Relaxed structures from a DFT study of gaseous AsH2Et; name: ethylarsine

They can include metastable forms and fragments. An ion may have rearranged or come apart. Learned potentials proposed many of the starting structures.

The neutral form of AsH2Et (1 As, 2 C and 7 H atoms, singlet), relaxed in ωB97X-D3(BJ):
10
pbc="F F F"
As 1.229 0.536 -1.311
H 1.492 -0.96 -1.28
H -0.023 0.366 -2.155
C -0.771 -0.468 0.625
C 0.289 0.607 0.417
H -0.332 -1.467 0.565
H -1.549 -0.402 -0.139
H -1.25 -0.368 1.605
H -0.147 1.607 0.487
H 1.063 0.55 1.187

The cation of AsH2Et (1 As, 2 C and 7 H atoms, charge +1, doublet), relaxed in ωB97X-D3(BJ):
10
pbc="F F F"
As 1.382 0.502 -0.836
H 2.28 -0.645 -0.486
H 0.897 0.26 -2.232
C -0.889 -0.593 0.4
C -0.072 0.704 0.419
H -0.301 -1.456 0.715
H -1.328 -0.79 -0.58
H -1.709 -0.47 1.114
H -0.643 1.576 0.097
H 0.382 0.912 1.389
